Relaxed structures: Fm-3m Ag(111) on P-3m1 Mg3Nb6O11(0001)

8 cells of Ag(111) on 2 of Mg3Nb6O11(0001), with [10-1] along [2-1-10]; the film is strained by +4.5% and +4.5% in the plane and −3.4% along its normal. The learned potential PET-MAD placed the film on the substrate, for up to three pairs of terminations. DFT then relaxed up to 6 Å on each side of the interface, with the rest of the substrate held and the rest of the film rigid, and the same atoms of each slab alone.

The slab of P-3m1 Mg3Nb6O11(0001) alone (18 Mg, 36 Nb and 66 O atoms), relaxed in r2SCAN+rVV10:
120
Lattice="-3.0156 5.2232 0 -9.0469 -5.2232 0 0 0 35.84" pbc="T T F"
Mg -12.016 0.022 6.736
Mg -9.067 -1.753 7.609
Mg -2.986 -1.723 7.7
O -9.043 -3.623 7.992
O -10.672 -0.798 7.995
O -1.354 -0.783 7.953
O -7.508 -0.852 8.12
O -4.574 -0.831 8.102
O -6.021 1.678 8.101
O -6.053 -3.491 8.289
O -2.987 1.759 8.3
Nb -6.027 -1.61 9.278
Nb -7.424 0.807 9.273
Nb -4.634 0.807 9.282
Nb -1.395 0.807 9.347
Nb -3.012 3.61 9.349
Nb -7.636 -4.408 9.359
O -10.53 -2.596 10.457
O -7.555 -2.606 10.473
O -4.519 -2.609 10.473
O -9.052 -0.014 10.473
O -3.011 -0.018 10.461
O -4.536 2.626 10.461
Nb -9.042 -3.614 11.622
Nb -10.667 -0.803 11.621
Nb -7.417 -0.801 11.608
Nb -4.642 -0.808 11.607
Nb -6.032 1.604 11.607
Nb -4.411 4.417 11.62
O -9.047 -1.741 12.803
O -3.016 -1.741 12.803
O -7.634 -4.408 12.911
O -6.031 -1.631 12.911
O -7.444 0.816 12.911
O -4.619 0.816 12.911
O -1.413 0.816 12.911
O -3.016 3.592 12.911
Mg -6.031 -3.482 13.628
Mg -3.016 1.741 13.628
Mg -6.031 0 14.195
Mg 0 0 14.195
Mg -9.047 -1.741 14.762
Mg -3.016 -1.741 14.762
O -9.047 -3.592 15.48
O -10.65 -0.815 15.48
O -7.444 -0.815 15.48
O -4.619 -0.815 15.48
O -1.412 -0.816 15.48
O -6.031 1.631 15.48
O -6.031 -3.482 15.588
O -3.016 1.741 15.588
Nb -7.649 -4.416 16.776
Nb -6.031 -1.614 16.776
Nb -7.429 0.807 16.776
Nb -4.634 0.807 16.776
Nb -1.397 0.807 16.776
Nb -3.016 3.61 16.776
O -7.539 -2.612 17.918
O -4.523 -2.612 17.918
O -9.047 0 17.918
O -3.016 0 17.918
O -4.523 2.612 17.918
O -1.508 2.612 17.918
Nb -9.047 -3.609 19.059
Nb -10.665 -0.807 19.059
Nb -7.429 -0.807 19.059
Nb -4.634 -0.807 19.059
Nb -1.397 -0.807 19.059
Nb -6.031 1.614 19.059
O -9.047 -1.741 20.248
O -3.016 -1.741 20.248
O -7.634 -4.408 20.356
O -6.031 -1.631 20.356
O -7.444 0.816 20.356
O -4.619 0.816 20.356
O -1.413 0.816 20.356
O -3.016 3.592 20.356
Mg -6.031 -3.482 21.074
Mg -3.016 1.741 21.074
Mg -6.031 0 21.64
Mg 0 0 21.64
Mg -9.047 -1.741 22.207
Mg -3.016 -1.741 22.207
O -9.047 -3.592 22.925
O -10.65 -0.815 22.925
O -7.444 -0.815 22.925
O -4.619 -0.815 22.925
O -1.412 -0.816 22.925
O -6.031 1.631 22.925
O -6.031 -3.482 23.033
O -3.016 1.741 23.033
Nb -7.657 -4.421 24.225
Nb -6.036 -1.616 24.218
Nb -7.434 0.804 24.218
Nb -4.627 0.811 24.221
Nb -1.391 0.807 24.229
Nb -3.012 3.615 24.229
O -1.518 2.605 25.343
O -7.521 -2.612 25.352
O -4.548 -2.626 25.375
O -9.037 0.016 25.352
O -3.03 0.008 25.357
O -4.524 2.595 25.357
Nb -7.469 -0.83 26.473
Nb -4.614 -0.818 26.482
Nb -6.031 1.637 26.481
Nb -9.057 -3.618 26.551
Nb -10.678 -0.812 26.551
Nb -1.397 -0.807 26.558
O -3.044 -1.758 27.538
O -9.034 -1.733 27.536
O -7.584 -4.378 27.709
O -1.465 0.831 27.723
O -3.029 3.539 27.724
O -6.038 -1.592 27.854
O -7.413 0.791 27.854
O -4.677 0.782 27.874
Mg -6.016 -3.473 28.157
Mg -3.043 1.726 28.155
Mg -6.061 -0.017 29.048

The strained slab of Fm-3m Ag(111) alone (40 Ag atoms), relaxed in r2SCAN+rVV10:
40
Lattice="-3.0156 5.2232 0 -9.0469 -5.2232 0 0 0 22.4" pbc="T T F"
Ag -9.047 -1.77 6.673
Ag -6.031 -1.77 6.67
Ag -10.557 0.841 6.672
Ag -7.541 0.844 6.67
Ag -4.522 0.843 6.67
Ag -1.51 0.84 6.672
Ag -6.034 3.453 6.672
Ag -3.019 3.453 6.673
Ag -9.047 -3.512 8.932
Ag -10.554 -0.899 8.932
Ag -7.536 -0.898 8.931
Ag -4.525 -0.898 8.931
Ag -9.048 1.713 8.93
Ag -6.031 1.71 8.931
Ag -3.014 1.713 8.932
Ag -4.525 4.323 8.933
Ag -7.539 -2.641 11.197
Ag -9.047 -0.03 11.197
Ag -6.031 -0.03 11.197
Ag -3.016 -0.03 11.197
Ag -7.539 2.582 11.197
Ag -4.524 2.582 11.197
Ag -1.508 2.582 11.197
Ag -3.016 5.193 11.197
Ag -9.047 -1.774 13.465
Ag -6.031 -1.774 13.465
Ag -10.555 0.838 13.465
Ag -7.539 0.838 13.465
Ag -4.524 0.838 13.465
Ag -1.508 0.838 13.465
Ag -6.031 3.449 13.465
Ag -3.016 3.449 13.465
Ag -9.048 -3.513 15.73
Ag -10.556 -0.901 15.73
Ag -7.54 -0.901 15.73
Ag -4.525 -0.901 15.73
Ag -9.048 1.711 15.73
Ag -6.033 1.711 15.73
Ag -3.017 1.711 15.73
Ag -4.525 4.322 15.73
